Relaxed structures: Ag(111) on Ga2O3(100) (β-gallia structure)

The metal film is strained to fit the substrate, and the learned potential PET-MAD placed it. DFT then relaxed the substrate's upper half and the film's two nearest planes, with the rest of the film rigid.

The substrate's slab alone (40 Ga and 60 O atoms), relaxed in r2SCAN+rVV10:
100
Lattice="0 5.7942 0 -15.1613 0 0 0 0 30.8067" pbc="T T F"
O -15.16 3.113 5.521
O -12.127 3.113 5.521
O -9.095 3.113 5.521
O -6.063 3.113 5.521
O -3.031 3.113 5.521
O -12.13 5.622 5.5
O -9.098 5.622 5.5
O -6.066 5.622 5.5
O -3.033 5.622 5.5
O -0.001 5.622 5.5
Ga -13.646 4.371 5.765
Ga -10.614 4.371 5.765
Ga -7.582 4.371 5.765
Ga -4.549 4.371 5.765
Ga -1.517 4.371 5.765
Ga -12.128 1.465 6.404
Ga -9.096 1.465 6.404
Ga -6.063 1.465 6.404
Ga -3.031 1.465 6.404
Ga 0.001 1.465 6.404
O -13.644 1.456 7.475
O -10.612 1.456 7.475
O -7.58 1.456 7.475
O -4.548 1.456 7.475
O -1.515 1.456 7.475
O -13.644 4.403 7.658
O -10.612 4.403 7.658
O -7.58 4.403 7.658
O -4.548 4.403 7.658
O -1.515 4.403 7.658
Ga -12.128 4.366 8.669
Ga -9.096 4.366 8.669
Ga -6.064 4.366 8.669
Ga -3.031 4.366 8.669
Ga 0.001 4.366 8.669
Ga -13.645 1.556 9.451
Ga -10.613 1.556 9.451
Ga -7.581 1.556 9.451
Ga -4.548 1.556 9.451
Ga -1.516 1.556 9.451
O -12.129 2.764 9.529
O -9.097 2.764 9.529
O -6.064 2.764 9.529
O -3.032 2.764 9.529
O 0 2.764 9.529
O -12.129 0.158 9.618
O -9.097 0.158 9.618
O -6.064 0.158 9.618
O -3.032 0.158 9.618
O 0 0.158 9.618
O -13.646 1.33 11.445
O -10.614 1.33 11.445
O -7.582 1.33 11.445
O -4.55 1.33 11.445
O -1.518 1.33 11.445
O -13.647 4.547 11.51
O -10.615 4.547 11.51
O -7.582 4.547 11.51
O -4.55 4.547 11.51
O -1.518 4.547 11.51
Ga -12.131 5.748 11.637
Ga -9.099 5.748 11.637
Ga -6.066 5.748 11.637
Ga -3.034 5.748 11.637
Ga -0.002 5.748 11.637
Ga -13.646 2.938 12.362
Ga -10.614 2.938 12.362
Ga -7.582 2.938 12.362
Ga -4.55 2.938 12.362
Ga -1.517 2.938 12.362
O -12.13 2.902 13.379
O -9.098 2.902 13.379
O -6.066 2.902 13.379
O -3.034 2.902 13.379
O -0.001 2.902 13.379
O -12.132 0.045 13.585
O -9.1 0.045 13.585
O -6.067 0.045 13.585
O -3.035 0.045 13.585
O -0.003 0.045 13.585
Ga -13.648 0.032 14.648
Ga -10.616 0.032 14.648
Ga -7.584 0.032 14.648
Ga -4.552 0.032 14.648
Ga -1.519 0.032 14.648
Ga -12.131 2.922 15.269
Ga -9.099 2.922 15.269
Ga -6.067 2.922 15.269
Ga -3.035 2.922 15.269
Ga -0.003 2.922 15.269
O -13.648 1.671 15.533
O -10.615 1.671 15.533
O -7.583 1.671 15.533
O -4.551 1.671 15.533
O -1.519 1.671 15.533
O -13.648 4.178 15.514
O -10.615 4.178 15.514
O -7.583 4.178 15.514
O -4.551 4.178 15.514
O -1.519 4.178 15.514

The strained film alone (48 Ag atoms), relaxed in r2SCAN+rVV10:
48
Lattice="0 5.7942 0 -15.1613 0 0 0 0 30.8067" pbc="T T F"
Ag -14.268 0.667 17.875
Ag -9.215 0.667 17.875
Ag -4.161 0.667 17.875
Ag -11.742 2.116 17.875
Ag -6.688 2.116 17.875
Ag -1.634 2.116 17.875
Ag -14.268 3.564 17.875
Ag -9.215 3.564 17.875
Ag -4.161 3.564 17.875
Ag -11.741 5.013 17.875
Ag -6.688 5.013 17.875
Ag -1.634 5.013 17.875
Ag -12.582 0.667 20.196
Ag -7.528 0.667 20.196
Ag -2.475 0.667 20.196
Ag -15.109 2.116 20.196
Ag -10.055 2.116 20.196
Ag -5.001 2.116 20.196
Ag -12.582 3.564 20.196
Ag -7.528 3.564 20.196
Ag -2.475 3.564 20.196
Ag -15.109 5.013 20.196
Ag -10.055 5.013 20.196
Ag -5.001 5.013 20.196
Ag -10.871 0.669 22.521
Ag -5.817 0.669 22.521
Ag -0.763 0.669 22.521
Ag -13.398 2.117 22.521
Ag -8.344 2.117 22.521
Ag -3.29 2.117 22.521
Ag -10.871 3.566 22.521
Ag -5.817 3.566 22.521
Ag -0.763 3.566 22.521
Ag -13.398 5.014 22.521
Ag -8.344 5.014 22.521
Ag -3.29 5.014 22.521
Ag -14.24 0.669 24.874
Ag -9.186 0.669 24.874
Ag -4.132 0.669 24.874
Ag -11.713 2.117 24.874
Ag -6.659 2.117 24.874
Ag -1.606 2.117 24.874
Ag -14.24 3.566 24.874
Ag -9.186 3.566 24.874
Ag -4.132 3.566 24.874
Ag -11.713 5.014 24.874
Ag -6.659 5.014 24.874
Ag -1.606 5.014 24.874
